Relaxed point defects in ZnGaAlO4 (Imma)

Each is one defect in a periodic cell, named by the atoms that it adds and removes. Nearby atoms may have rearranged, and its site needn't be the most stable one. Unless it was free, the lattice is the bulk crystal's, which may come from another functional.

Mn in place of one Al atom (Al11Ga12MnO48Zn12, charge +4, atomic moments summing to 3.9 μB), relaxed in r2SCAN:
84
Lattice="5.7602 0 -8.2198 5.7602 0 8.2198 2.8801 -8.7524 4.1099" pbc="T T T"
Zn 5.767 -1.489 -5.134
O 7.312 -4.375 -4.251
Ga 8.649 -0.005 -4.093
O 4.209 -1.458 -3.968
O 7.32 -1.448 -3.967
Zn 5.762 -4.367 -3.063
O 8.651 -8.572 -2.116
Al 7.187 -7.294 -2.053
O 8.65 -6.014 -2.116
O 8.642 -2.729 -2.126
Al 4.321 -1.454 -2.057
Al 7.203 -1.451 -2.051
O 2.878 -0.176 -2.133
O 8.642 -0.174 -2.126
O 5.769 -6.013 -1.991
O 5.765 -2.728 -1.987
O 5.763 -0.177 -1.98
Zn 8.647 -4.345 -1.024
O 7.089 -7.293 -0.155
O 10.175 -7.293 -0.155
O 4.431 -1.458 -0.145
O 7.095 -1.459 -0.14
O 10.193 -1.458 -0.141
O 1.321 -1.447 -0.147
Ga 5.757 -5.833 -0.004
Ga 11.529 -5.828 0.017
Ga 5.76 -2.917 -0.002
Ga 5.763 0 0
O 4.426 -4.374 0.136
O 7.089 -4.376 0.141
O 10.2 -4.386 0.143
Zn 2.873 -1.49 1.021
Zn 8.642 -1.467 1.046
Zn 8.608 -7.292 1.055
O 5.758 -5.656 1.976
O 11.522 -5.66 1.984
Al 4.318 -4.382 2.047
O 5.755 -3.105 1.983
O 11.522 -3.105 1.984
O 2.878 -5.659 2.122
O 8.643 -5.656 2.129
Al 7.2 -4.379 2.053
Al 10.083 -4.382 2.059
O 2.878 -3.105 2.123
O 8.646 -3.105 2.123
Zn 5.792 -7.292 3.049
Zn 11.522 -7.293 3.077
Zn 5.758 -1.466 3.059
O 4.2 -4.385 3.963
O 7.311 -4.375 3.965
O 9.975 -4.374 3.97
Ga 2.872 -5.828 4.09
Ga 8.643 -5.833 4.111
Ga 2.88 -2.917 4.109
Ga 8.64 -2.917 4.108
Ga 8.637 0 4.105
O 4.209 -1.458 4.248
O 7.306 -1.459 4.246
O 4.226 -7.292 4.262
O 7.311 -7.293 4.261
O 9.973 -7.293 4.265
O 13.09 -7.293 4.264
Zn 5.753 -4.344 5.131
O 8.631 -8.573 6.097
O 8.631 -6.012 6.097
O 8.636 -2.728 6.093
O 5.75 -8.572 6.223
O 11.529 -8.574 6.229
Mn 4.32 -7.292 6.164
Al 7.212 -7.293 6.159
Al 10.08 -7.293 6.164
O 5.75 -6.013 6.223
O 5.759 -2.728 6.233
Al 4.321 -1.456 6.163
Al 7.199 -1.451 6.157
O 5.759 -0.174 6.233
Zn 8.638 -4.367 7.169
O 7.071 -7.293 8.062
O 10.187 -7.293 8.062
Ga 5.76 -2.917 8.218
Ga 5.752 -0.005 8.2
O 7.089 -4.375 8.358
Zn 8.638 -7.292 9.25
Al 7.2 -4.377 10.273

Mn in place of one Al atom (Al11Ga12MnO48Zn12, charge +2), loosely relaxed in r2SCAN:
84
Lattice="5.7602 0 -8.2198 5.7602 0 8.2198 2.8801 -8.7524 4.1099" pbc="T T T"
Zn 5.761 -1.499 -5.126
O 7.313 -4.373 -4.254
O 4.208 -1.45 -3.968
O 7.323 -1.437 -3.968
Zn 5.752 -4.359 -3.063
O 8.678 -8.558 -2.102
Mn 10.079 -7.292 -2.053
O 8.676 -6.027 -2.102
O 8.642 -2.731 -2.13
Al 4.321 -1.455 -2.057
O 2.877 -0.173 -2.129
O 8.644 -0.169 -2.124
Al 7.167 -7.291 -2.041
O 5.771 -6.013 -1.996
O 5.764 -2.723 -1.989
Al 7.197 -1.453 -2.043
O 5.765 -0.172 -1.985
Zn 8.642 -4.334 -1.016
O 7.091 -7.293 -0.16
O 10.154 -7.293 -0.199
O 4.432 -1.451 -0.145
O 7.088 -1.459 -0.145
O 10.193 -1.46 -0.144
O 1.319 -1.436 -0.145
Ga 5.752 -5.829 -0.008
Ga 5.76 -2.917 -0.002
Ga 5.767 -0.004 0.003
O 4.433 -4.374 0.141
O 7.088 -4.383 0.141
O 10.203 -4.397 0.142
Zn 2.88 -1.499 1.014
Zn 8.634 -1.474 1.046
Zn 8.594 -7.292 1.067
O 5.756 -5.661 1.981
O 11.524 -5.664 1.986
Al 4.325 -4.379 2.039
O 5.758 -3.111 1.985
O 11.521 -3.102 1.979
O 2.877 -5.664 2.12
O 8.644 -5.66 2.125
Al 1.441 -4.371 2.054
Al 7.2 -4.378 2.053
Al 10.077 -4.379 2.068
O 2.88 -3.102 2.128
O 8.643 -3.111 2.12
Zn 5.801 -7.292 3.04
Zn 11.52 -7.293 3.087
Zn 5.768 -1.475 3.059
O 4.199 -4.397 3.965
O 7.312 -4.383 3.965
O 9.967 -4.375 3.965
Ga 2.863 -5.809 4.08
Ga 8.647 -5.829 4.114
Ga 2.881 -2.917 4.109
Ga 8.641 -2.917 4.108
Ga 2.899 -0.026 4.135
Ga 8.633 -0.004 4.102
O 4.243 -7.292 4.307
O 7.307 -7.293 4.265
O 9.969 -7.293 4.265
O 13.123 -7.294 4.283
O 4.209 -1.461 4.251
O 7.313 -1.459 4.251
Zn 5.759 -4.334 5.123
O 8.628 -8.573 6.102
Al 7.23 -7.294 6.145
O 8.627 -6.013 6.103
O 8.638 -2.723 6.095
Al 7.205 -1.454 6.149
O 5.726 -8.56 6.211
O 11.533 -8.572 6.223
Al 10.079 -7.293 6.163
O 5.723 -6.026 6.209
O 5.761 -2.731 6.238
Al 4.321 -1.461 6.163
O 5.758 -0.168 6.23
Zn 8.648 -4.359 7.169
O 7.037 -7.292 8.043
O 10.191 -7.293 8.06
Ga 5.779 -5.808 8.246
Ga 5.761 -2.916 8.218
Ga 5.744 -0.024 8.19
O 7.089 -4.373 8.361
Zn 8.64 -7.292 9.238

Mn in place of one Al atom (Al11Ga12MnO48Zn12, atomic moments summing to 3.9 μB), loosely relaxed in r2SCAN:
84
Lattice="5.7602 0 -8.2198 5.7602 0 8.2198 2.8801 -8.7524 4.1099" pbc="T T T"
Zn 5.753 -1.476 -5.147
O 7.295 -4.354 -4.273
Ga 8.601 -5.814 -4.108
O 4.202 -1.458 -3.958
O 7.319 -1.45 -3.974
Zn 5.758 -4.377 -3.069
O 8.503 -5.947 -2.151
O 8.523 -8.621 -2.147
Al 7.161 -7.287 -2.064
O 8.636 -2.727 -2.13
Al 4.322 -1.46 -2.057
Al 7.201 -1.454 -2.063
O 2.88 -0.179 -2.118
O 8.641 -0.18 -2.133
O 5.73 -6.012 -1.986
O 5.763 -2.734 -1.993
O 5.763 -0.178 -1.997
Zn 8.631 -4.354 -1.036
O 4.44 -1.459 -0.157
O 7.087 -1.459 -0.155
O 10.178 -1.476 -0.159
O 7.078 -7.292 -0.148
O 10.213 -7.295 -0.143
O 1.323 -1.45 -0.14
Ga 5.754 -5.832 0.001
Ga 5.76 -2.917 -0.002
Ga 5.766 -0.001 -0.004
Ga 11.485 -0.017 -0.002
O 10.198 -4.383 0.136
O 4.432 -4.375 0.151
O 7.081 -4.374 0.153
Zn 8.629 -7.292 1.035
Zn 2.89 -1.48 1.033
Zn 8.637 -1.455 1.041
O 5.758 -5.655 1.993
O 11.519 -5.653 1.978
Al 10.079 -4.378 2.047
O 5.758 -3.099 1.989
O 11.514 -3.103 1.978
O 2.88 -5.653 2.13
O 8.641 -5.654 2.114
Al 1.439 -4.37 2.053
Al 4.321 -4.379 2.059
Al 7.199 -4.373 2.053
O 2.885 -3.106 2.127
O 8.641 -3.099 2.118
Zn 5.771 -7.293 3.072
Zn 11.511 -7.293 3.056
Zn 5.762 -1.456 3.067
O 4.202 -4.384 3.97
O 7.318 -4.375 3.955
O 9.967 -4.374 3.955
Ga 8.645 -5.833 4.106
Ga 2.88 -2.917 4.108
Ga 8.64 -2.917 4.108
Ga 2.92 -0.02 4.105
Ga 8.635 0 4.11
O 9.965 -7.293 4.246
O 13.064 -7.295 4.241
O 4.188 -7.291 4.251
O 7.322 -7.294 4.254
O 4.225 -1.48 4.27
O 7.314 -1.459 4.261
Zn 5.768 -4.357 5.144
O 8.67 -8.574 6.092
O 8.662 -6.014 6.093
O 8.64 -2.734 6.098
O 11.498 -8.571 6.233
Mn 4.321 -7.293 6.164
Al 7.24 -7.299 6.17
Al 10.08 -7.293 6.163
O 5.767 -2.73 6.238
Al 4.321 -1.463 6.164
Al 7.202 -1.455 6.169
O 5.762 -0.18 6.238
O 5.898 -8.639 6.258
O 5.878 -5.965 6.253
Zn 8.642 -4.378 7.176
O 7.097 -7.291 8.085
O 10.195 -7.293 8.08
Ga 5.796 -5.817 8.218
Ga 5.76 -2.916 8.218
O 7.102 -4.356 8.376
Zn 8.649 -7.292 9.27

Mn in place of one Al atom (Al11Ga12MnO48Zn12, charge -2, atomic moments summing to 4.1 μB), relaxed in r2SCAN:
84
Lattice="5.7602 0 -8.2198 5.7602 0 8.2198 2.8801 -8.7524 4.1099" pbc="T T T"
Zn 5.757 -1.456 -5.152
O 7.299 -4.347 -4.281
Ga 8.606 -5.835 -4.127
Ga 2.883 0 -4.114
O 4.205 -1.466 -3.955
O 7.316 -1.455 -3.964
Zn 5.766 -4.388 -3.073
O 8.45 -8.661 -2.182
O 8.451 -5.924 -2.182
Al 7.167 -7.292 -2.087
O 8.633 -2.741 -2.128
Al 4.32 -1.465 -2.057
Al 7.204 -1.46 -2.061
O 2.885 -0.195 -2.126
O 8.652 -0.212 -2.105
O 5.721 -6.02 -1.988
O 5.763 -2.738 -1.994
O 5.756 -0.195 -1.988
Zn 8.636 -4.377 -1.041
O 7.088 -7.293 -0.157
O 4.436 -1.466 -0.16
O 7.085 -1.461 -0.154
O 10.179 -1.486 -0.171
O 1.324 -1.455 -0.15
Ga 5.764 -5.834 -0.004
Ga 5.76 -2.917 -0.002
Ga 5.757 0 -0.001
O 10.284 -7.293 0.055
O 10.196 -4.378 0.146
O 4.435 -4.372 0.151
O 7.084 -4.367 0.156
Zn 8.641 -7.292 1.048
Zn 2.884 -1.456 1.038
Zn 8.646 -1.445 1.036
O 5.765 -5.637 1.984
O 11.532 -5.621 2.004
Al 10.083 -4.372 2.049
O 5.758 -3.094 1.991
O 11.513 -3.093 1.982
O 2.869 -5.621 2.102
O 8.636 -5.637 2.122
Al 1.44 -4.353 2.053
Al 4.317 -4.373 2.058
Al 7.2 -4.368 2.054
O 2.887 -3.093 2.124
O 8.642 -3.094 2.116
Zn 11.49 -7.292 3.026
Zn 5.761 -7.292 3.057
Zn 5.754 -1.446 3.07
O 4.204 -4.378 3.961
O 7.316 -4.367 3.951
O 9.966 -4.372 3.956
Ga 14.366 -8.751 4.093
O 4.117 -7.293 4.051
Ga 8.637 -5.833 4.11
Ga 2.88 -2.917 4.108
Ga 8.64 -2.917 4.108
O 9.959 -7.293 4.242
O 13.021 -7.293 4.221
O 7.313 -7.293 4.263
O 4.222 -1.486 4.277
O 7.315 -1.461 4.26
Zn 5.764 -4.377 5.149
O 8.679 -8.565 6.093
O 8.679 -6.021 6.094
O 8.639 -2.739 6.101
O 11.482 -8.565 6.232
Mn 4.32 -7.293 6.164
Al 7.233 -7.293 6.193
Al 10.08 -7.293 6.164
O 5.768 -2.74 6.234
Al 4.32 -1.48 6.163
Al 7.198 -1.46 6.168
O 5.749 -0.213 6.212
O 5.95 -8.661 6.288
O 5.949 -5.925 6.288
Zn 8.635 -4.388 7.18
O 7.14 -7.293 8.105
O 10.201 -7.293 8.086
Ga 5.795 -8.751 8.234
Ga 5.795 -5.835 8.233
Ga 5.76 -2.917 8.218
O 7.102 -4.347 8.387
Zn 8.669 -7.293 9.301

Mn in place of one Al atom (Al11Ga12MnO48Zn12, charge -1, atomic moments summing to 4.8 μB), loosely relaxed in r2SCAN:
84
Lattice="5.7602 0 -8.2198 5.7602 0 8.2198 2.8801 -8.7524 4.1099" pbc="T T T"
Zn 5.757 -1.457 -5.153
O 7.298 -4.346 -4.278
Ga 8.605 -5.834 -4.128
Ga 2.883 0 -4.114
O 4.204 -1.466 -3.957
O 7.315 -1.454 -3.966
Zn 5.767 -4.388 -3.072
O 8.45 -8.663 -2.183
O 8.449 -5.922 -2.183
Al 7.166 -7.294 -2.086
O 8.632 -2.743 -2.129
Al 4.32 -1.465 -2.058
Al 7.204 -1.46 -2.061
O 2.886 -0.191 -2.129
O 8.651 -0.21 -2.106
O 5.721 -6.017 -1.983
O 5.762 -2.741 -1.991
O 5.755 -0.192 -1.986
Zn 8.635 -4.377 -1.042
O 7.087 -7.292 -0.151
O 4.437 -1.466 -0.158
O 7.084 -1.462 -0.151
O 10.179 -1.487 -0.169
O 1.326 -1.455 -0.148
Ga 5.762 -5.834 -0.003
Ga 5.76 -2.917 -0.002
Ga 5.758 -0.001 -0.001
Ga 11.485 0 -0.018
O 10.286 -7.292 0.057
O 4.436 -4.372 0.147
O 10.195 -4.378 0.144
O 7.083 -4.367 0.154
Zn 8.644 -7.292 1.047
Zn 2.884 -1.457 1.039
Zn 8.647 -1.445 1.037
O 5.766 -5.641 1.981
O 11.531 -5.622 2.004
Al 10.083 -4.372 2.049
O 5.759 -3.092 1.987
O 11.512 -3.091 1.981
O 2.869 -5.622 2.103
O 8.635 -5.641 2.125
Al 1.44 -4.353 2.053
Al 4.317 -4.373 2.058
Al 7.2 -4.368 2.054
O 2.888 -3.091 2.126
O 8.641 -3.091 2.119
Zn 11.492 -7.293 3.025
Zn 5.758 -7.292 3.058
Zn 5.754 -1.445 3.07
O 4.116 -7.293 4.05
O 4.205 -4.379 3.963
O 7.316 -4.367 3.954
O 9.965 -4.372 3.96
Ga 8.637 -5.833 4.11
Ga 2.88 -2.917 4.108
Ga 8.64 -2.917 4.108
O 9.958 -7.293 4.238
O 13.021 -7.293 4.221
O 7.314 -7.294 4.258
O 4.222 -1.487 4.275
O 7.316 -1.462 4.256
Zn 5.764 -4.376 5.151
O 8.68 -8.569 6.089
O 8.68 -6.017 6.09
O 8.64 -2.743 6.098
O 11.481 -8.569 6.236
Mn 4.32 -7.293 6.164
Al 7.234 -7.292 6.192
Al 10.08 -7.293 6.164
O 5.769 -2.741 6.236
Al 4.32 -1.48 6.163
Al 7.199 -1.46 6.167
O 5.75 -0.211 6.213
O 5.952 -8.663 6.289
O 5.95 -5.922 6.29
Zn 8.634 -4.389 7.18
O 7.139 -7.293 8.105
O 10.202 -7.293 8.089
Ga 5.796 -8.751 8.235
Ga 5.796 -5.833 8.234
Ga 5.76 -2.917 8.218
O 7.102 -4.346 8.385
Zn 8.668 -7.293 9.302

Mn in place of one Al atom (Al11Ga12MnO48Zn12, charge +1, atomic moments summing to 2.9 μB), relaxed in r2SCAN:
84
Lattice="5.7602 0 -8.2198 5.7602 0 8.2198 2.8801 -8.7524 4.1099" pbc="T T T"
Zn 5.764 -1.49 -5.13
O 7.312 -4.372 -4.256
O 4.208 -1.453 -3.967
O 7.323 -1.446 -3.963
Zn 5.756 -4.364 -3.069
O 8.647 -8.57 -2.119
Al 7.17 -7.293 -2.057
O 8.647 -6.016 -2.119
O 8.642 -2.733 -2.128
Al 4.321 -1.457 -2.057
O 2.879 -0.176 -2.126
O 8.641 -0.177 -2.12
O 5.764 -6.011 -1.992
O 5.761 -2.729 -1.988
Al 7.198 -1.457 -2.05
O 5.762 -0.176 -1.988
Zn 8.644 -4.343 -1.02
O 7.088 -7.293 -0.161
O 10.19 -7.293 -0.151
O 1.318 -1.446 -0.15
O 4.433 -1.453 -0.147
O 7.086 -1.459 -0.147
O 10.192 -1.461 -0.147
Ga 5.756 -5.831 -0.004
Ga 5.76 -2.917 -0.002
Ga 5.764 -0.002 0
O 4.434 -4.374 0.144
O 7.087 -4.38 0.143
O 10.203 -4.387 0.146
Zn 2.876 -1.491 1.017
Zn 8.636 -1.469 1.041
Zn 8.612 -7.292 1.053
O 5.759 -5.656 1.983
O 11.521 -5.657 1.99
Al 4.324 -4.376 2.046
O 5.76 -3.104 1.985
O 11.521 -3.101 1.982
O 2.88 -5.656 2.117
O 8.642 -5.656 2.122
Al 1.44 -4.373 2.054
Al 7.201 -4.376 2.053
Al 10.078 -4.376 2.06
O 2.88 -3.101 2.125
O 8.641 -3.104 2.122
Zn 5.788 -7.292 3.052
Zn 11.517 -7.293 3.08
Zn 5.764 -1.469 3.066
O 4.198 -4.387 3.96
O 7.313 -4.38 3.963
O 9.967 -4.374 3.962
Ga 2.862 -5.821 4.082
Ga 8.644 -5.831 4.11
Ga 2.88 -2.917 4.109
Ga 8.64 -2.917 4.108
Ga 2.899 -0.012 4.134
Ga 8.636 -0.002 4.106
O 4.211 -7.293 4.257
O 7.312 -7.293 4.267
O 9.965 -7.293 4.262
O 13.091 -7.293 4.266
O 4.209 -1.461 4.254
O 7.314 -1.459 4.254
Zn 5.756 -4.342 5.127
O 8.636 -8.575 6.098
O 8.636 -6.011 6.098
O 8.641 -2.729 6.094
O 5.754 -8.57 6.226
O 11.524 -8.575 6.228
Mn 4.32 -7.293 6.163
Al 7.23 -7.293 6.162
Al 10.08 -7.293 6.163
O 5.754 -6.015 6.225
O 5.76 -2.733 6.234
Al 4.321 -1.461 6.163
Al 7.204 -1.457 6.156
O 5.76 -0.177 6.227
Zn 8.644 -4.365 7.176
O 7.071 -7.293 8.06
O 10.195 -7.293 8.064
Ga 5.779 -5.822 8.244
Ga 5.76 -2.917 8.218
Ga 5.742 -0.012 8.192
O 7.089 -4.372 8.364
Zn 8.643 -7.292 9.248

Cr in place of one Ga atom (Al12CrGa11O48Zn12, charge +3, atomic moments summing to 1.9 μB), loosely relaxed in r2SCAN:
84
Lattice="5.7602 0 -8.2198 5.7602 0 8.2198 2.8801 -8.7524 4.1099" pbc="T T T"
Cr 5.761 -0.004 -8.216
Zn 5.763 -1.499 -5.122
O 7.309 -4.384 -4.256
O 4.2 -1.456 -3.96
O 7.32 -1.459 -3.96
Zn 5.755 -4.369 -3.069
O 8.645 -8.636 -2.207
O 8.636 -6.071 -2.178
O 8.652 -2.739 -2.109
Al 7.198 -1.464 -2.052
Al 10.057 -1.454 -2.068
O 2.865 -0.176 -2.12
O 8.648 -0.183 -2.12
Al 7.179 -7.302 -2.048
O 5.774 -6.029 -2.007
O 5.759 -2.735 -1.984
Al 4.32 -1.46 -2.05
O 5.759 -0.182 -1.982
Zn 8.628 -4.398 -1.053
O 7.103 -7.306 -0.16
O 10.175 -7.303 -0.162
O 4.422 -1.46 -0.146
O 7.091 -1.462 -0.148
O 10.226 -1.365 -0.118
O 1.285 -1.348 -0.111
Ga 5.761 -5.834 -0.007
Ga 11.514 -5.839 -0.005
Ga 11.514 -2.958 0.011
Ga 5.758 -2.924 -0.004
Ga 5.758 0.001 -0.002
O 4.427 -4.382 0.143
O 7.087 -4.389 0.137
O 10.182 -4.377 0.137
Zn 8.643 -7.292 1.052
Zn 2.914 -1.462 1.074
Zn 8.604 -1.469 1.063
O 5.756 -5.655 1.982
O 11.52 -5.652 1.982
O 5.761 -3.099 1.978
O 11.516 -3.093 1.964
O 2.882 -5.659 2.142
O 8.636 -5.653 2.128
Al 4.325 -4.371 2.052
Al 7.198 -4.376 2.053
Al 10.072 -4.382 2.055
O 2.877 -3.1 2.126
O 8.64 -3.098 2.124
Zn 5.79 -7.284 3.044
Zn 11.488 -7.291 3.036
Zn 5.755 -1.459 3.054
O 4.215 -4.377 3.971
O 7.31 -4.363 3.969
O 9.97 -4.37 3.963
Ga 2.883 -5.798 4.095
Ga 8.639 -5.829 4.11
Ga 2.885 -2.915 4.114
Ga 8.636 -2.918 4.113
Ga 2.879 0 4.108
Ga 8.639 0 4.107
O 4.172 -7.387 4.228
O 13.114 -7.402 4.219
O 7.304 -7.29 4.254
O 9.975 -7.291 4.252
O 4.223 -1.449 4.269
O 7.295 -1.446 4.265
Zn 5.77 -4.355 5.16
O 8.638 -8.57 6.088
O 8.638 -6.016 6.09
O 8.622 -2.722 6.113
O 5.749 -8.569 6.227
O 11.532 -8.576 6.225
Al 4.343 -7.295 6.175
Al 7.2 -7.288 6.159
Al 10.076 -7.292 6.156
O 5.746 -6.013 6.218
Al 7.216 -1.446 6.151
O 5.762 -2.683 6.287
O 5.753 -0.122 6.314
Zn 8.642 -4.382 7.175
O 7.078 -7.294 8.068
O 10.198 -7.296 8.066
O 7.089 -4.369 8.364
Zn 8.636 -7.256 9.232
Al 7.199 -4.376 10.274

Cr in place of one Ga atom (Al12CrGa11O48Zn12, charge +1, atomic moments summing to 1.8 μB), loosely relaxed in r2SCAN:
84
Lattice="5.7602 0 -8.2198 5.7602 0 8.2198 2.8801 -8.7524 4.1099" pbc="T T T"
Zn 5.757 -1.472 -5.14
O 7.311 -4.383 -4.258
O 4.202 -1.457 -3.962
O 7.316 -1.461 -3.963
Zn 5.755 -4.373 -3.068
O 8.637 -6.037 -2.159
O 8.639 -8.587 -2.147
O 8.65 -2.734 -2.115
Al 4.32 -1.459 -2.054
Al 7.195 -1.461 -2.054
O 2.875 -0.178 -2.123
O 8.642 -0.182 -2.124
Al 7.191 -7.307 -2.043
Al 10.083 -7.304 -2.042
O 5.77 -6.027 -2.002
O 5.759 -2.737 -1.987
O 5.759 -0.183 -1.984
Zn 8.629 -4.388 -1.047
O 7.093 -7.298 -0.151
O 10.186 -7.296 -0.151
O 4.428 -1.459 -0.147
O 7.09 -1.461 -0.149
O 1.303 -1.385 -0.136
O 10.215 -1.388 -0.139
Ga 5.759 -5.837 -0.005
Ga 5.759 -2.921 -0.004
Ga 11.52 -2.938 0.001
Ga 5.759 0 -0.002
Cr 11.519 0 -0.001
O 4.432 -4.382 0.147
O 7.084 -4.384 0.143
O 10.19 -4.37 0.14
Zn 8.641 -7.293 1.05
Zn 2.898 -1.461 1.056
Zn 8.624 -1.462 1.051
O 5.757 -5.655 1.987
O 11.52 -5.648 1.983
O 5.759 -3.102 1.981
O 11.517 -3.091 1.966
O 2.88 -5.662 2.142
O 8.638 -5.651 2.125
Al 4.325 -4.376 2.051
Al 7.199 -4.376 2.053
Al 10.071 -4.377 2.056
O 2.878 -3.103 2.124
O 8.641 -3.097 2.119
Zn 5.773 -7.29 3.055
Zn 11.5 -7.291 3.052
Zn 5.758 -1.459 3.057
O 4.209 -4.382 3.967
O 7.314 -4.368 3.964
O 9.966 -4.371 3.96
Ga 2.878 -5.814 4.106
Ga 8.639 -5.832 4.11
Ga 2.881 -2.914 4.111
Ga 8.638 -2.916 4.111
Ga 2.878 -0.001 4.108
Ga 8.639 0 4.108
O 4.182 -7.364 4.246
O 13.094 -7.366 4.244
O 7.307 -7.292 4.256
O 9.97 -7.292 4.254
O 4.213 -1.457 4.258
O 7.305 -1.453 4.259
Zn 5.769 -4.365 5.154
O 8.638 -8.569 6.091
O 8.639 -6.016 6.093
O 8.627 -2.726 6.109
Al 4.313 -1.448 6.15
O 5.755 -8.569 6.231
O 11.522 -8.574 6.229
Al 7.202 -7.291 6.161
Al 10.077 -7.294 6.161
O 5.747 -6.018 6.222
Al 7.207 -1.446 6.15
O 5.76 -2.715 6.266
O 5.759 -0.167 6.254
Zn 8.643 -4.38 7.175
O 7.08 -7.292 8.07
O 10.195 -7.295 8.069
Ga 5.756 -5.838 8.215
O 7.086 -4.37 8.365
Zn 8.64 -7.28 9.247
Al 7.199 -4.376 10.273

Cr in place of one Ga atom (Al12CrGa11O48Zn12, charge -1, atomic moments summing to 2 μB), relaxed in r2SCAN:
84
Lattice="5.7602 0 -8.2198 5.7602 0 8.2198 2.8801 -8.7524 4.1099" pbc="T T T"
Zn 5.756 -1.457 -5.152
O 7.313 -4.375 -4.262
O 4.205 -1.457 -3.962
O 7.312 -1.457 -3.963
Zn 5.76 -4.374 -3.07
O 8.638 -8.563 -2.125
Al 7.198 -7.294 -2.057
O 8.638 -6.021 -2.122
O 8.638 -2.734 -2.122
Al 4.318 -1.459 -2.057
Al 7.199 -1.459 -2.057
Al 10.079 -1.459 -2.055
O 2.878 -0.185 -2.122
O 8.639 -0.185 -2.122
O 5.758 -6.019 -1.991
O 5.76 -2.731 -1.99
O 5.759 -0.186 -1.99
Zn 8.635 -4.379 -1.041
O 7.087 -7.295 -0.151
O 10.192 -7.296 -0.153
O 1.326 -1.463 -0.156
O 4.433 -1.459 -0.153
O 7.086 -1.459 -0.152
O 10.19 -1.463 -0.156
Ga 5.759 -5.837 -0.002
Ga 11.518 -5.837 -0.002
Ga 5.759 -2.919 -0.002
Ga 5.759 0 -0.002
O 4.432 -4.378 0.148
O 10.191 -4.378 0.15
O 7.084 -4.378 0.15
Zn 8.641 -7.292 1.041
Zn 2.881 -1.457 1.035
Zn 8.638 -1.458 1.039
O 5.758 -5.651 1.987
O 11.519 -5.651 1.989
O 5.758 -3.105 1.987
O 11.519 -3.102 1.987
O 2.878 -5.651 2.12
O 8.639 -5.648 2.12
Al 4.318 -4.377 2.053
Al 7.199 -4.376 2.054
Al 10.079 -4.376 2.055
O 2.878 -3.101 2.118
O 8.64 -3.101 2.12
Zn 5.759 -7.295 3.068
Zn 11.516 -7.295 3.071
Zn 5.757 -1.46 3.066
O 4.207 -4.374 3.958
O 7.314 -4.374 3.957
O 9.966 -4.375 3.959
Ga 2.879 -5.832 4.109
Ga 8.639 -5.833 4.108
Ga 2.879 -2.916 4.108
Ga 8.639 -2.916 4.109
Ga 2.879 0 4.108
Ga 8.639 0 4.108
O 4.206 -7.289 4.263
O 7.312 -7.293 4.26
O 9.965 -7.293 4.26
O 13.071 -7.289 4.264
O 4.206 -1.457 4.259
O 7.311 -1.457 4.258
Zn 5.763 -4.374 5.148
O 8.638 -8.567 6.097
O 8.638 -6.021 6.097
O 8.64 -2.733 6.098
O 5.758 -8.567 6.229
O 11.52 -8.567 6.229
Al 4.319 -7.294 6.162
Al 7.198 -7.294 6.164
Al 10.079 -7.294 6.164
O 5.76 -6.018 6.229
O 5.759 -2.731 6.228
Al 7.199 -1.459 6.165
O 5.759 -0.189 6.232
Zn 8.638 -4.378 7.178
O 7.086 -7.295 8.07
O 10.193 -7.295 8.069
Ga 5.758 -2.921 8.217
Cr 5.758 0 8.218
O 7.084 -4.377 8.368
Zn 8.642 -7.295 9.26
Al 7.199 -4.376 10.273

Cr in place of one Ga atom (Al12CrGa11O48Zn12, atomic moments summing to 2.7 μB), loosely relaxed in r2SCAN:
84
Lattice="5.7602 0 -8.2198 5.7602 0 8.2198 2.8801 -8.7524 4.1099" pbc="T T T"
Zn 5.756 -1.457 -5.154
O 7.312 -4.375 -4.26
O 4.204 -1.459 -3.963
O 7.312 -1.459 -3.965
Zn 5.761 -4.376 -3.071
O 8.638 -8.563 -2.121
Al 7.198 -7.292 -2.056
O 8.638 -6.016 -2.125
O 8.635 -2.737 -2.124
Al 4.321 -1.459 -2.056
Al 7.197 -1.459 -2.056
O 2.878 -0.184 -2.125
O 8.638 -0.184 -2.125
O 5.755 -6.017 -1.988
O 5.759 -2.737 -1.988
O 5.759 -0.181 -1.988
Zn 8.636 -4.379 -1.042
O 1.329 -1.467 -0.155
O 10.188 -1.468 -0.155
O 7.084 -7.294 -0.147
O 10.193 -7.295 -0.148
O 4.433 -1.459 -0.15
O 7.085 -1.459 -0.149
Ga 5.759 -5.834 -0.002
Ga 5.758 -2.918 -0.002
Ga 5.759 0 -0.002
O 4.432 -4.376 0.145
O 7.084 -4.376 0.147
O 10.191 -4.377 0.148
Zn 8.64 -7.293 1.04
Zn 2.88 -1.457 1.038
Zn 8.64 -1.457 1.039
O 5.758 -5.654 1.986
O 11.518 -5.654 1.985
O 5.759 -3.1 1.984
O 11.518 -3.1 1.984
O 2.879 -5.653 2.122
O 8.639 -5.652 2.123
Al 4.319 -4.376 2.052
Al 7.199 -4.376 2.053
Al 10.078 -4.376 2.055
O 2.879 -3.099 2.121
O 8.639 -3.098 2.121
Zn 5.759 -7.295 3.068
Zn 11.517 -7.295 3.07
Zn 5.758 -1.46 3.067
O 4.207 -4.375 3.959
O 7.313 -4.376 3.96
O 9.966 -4.376 3.962
Ga 2.879 -5.832 4.109
Ga 8.639 -5.834 4.109
Ga 2.88 -2.918 4.109
Ga 8.639 -2.919 4.109
Ga 2.879 0 4.108
Ga 8.639 0 4.108
O 4.21 -7.285 4.262
O 7.313 -7.293 4.256
O 9.964 -7.294 4.257
O 13.068 -7.285 4.262
O 4.205 -1.458 4.255
O 7.313 -1.459 4.255
Zn 5.762 -4.374 5.149
O 8.638 -8.572 6.094
O 8.638 -6.015 6.095
O 8.642 -2.736 6.095
O 5.759 -8.568 6.232
O 11.519 -8.568 6.232
Al 4.319 -7.292 6.164
Al 7.201 -7.294 6.163
Al 10.076 -7.294 6.163
O 5.762 -6.016 6.231
O 5.759 -2.736 6.232
Al 4.319 -1.461 6.163
Al 7.199 -1.46 6.163
O 5.759 -0.189 6.228
Zn 8.638 -4.376 7.178
O 7.085 -7.293 8.072
O 10.194 -7.293 8.07
Ga 5.758 -5.834 8.217
Ga 5.758 -2.92 8.217
Cr 5.758 0 8.218
O 7.085 -4.377 8.366
Zn 8.642 -7.296 9.261
Al 7.199 -4.376 10.273
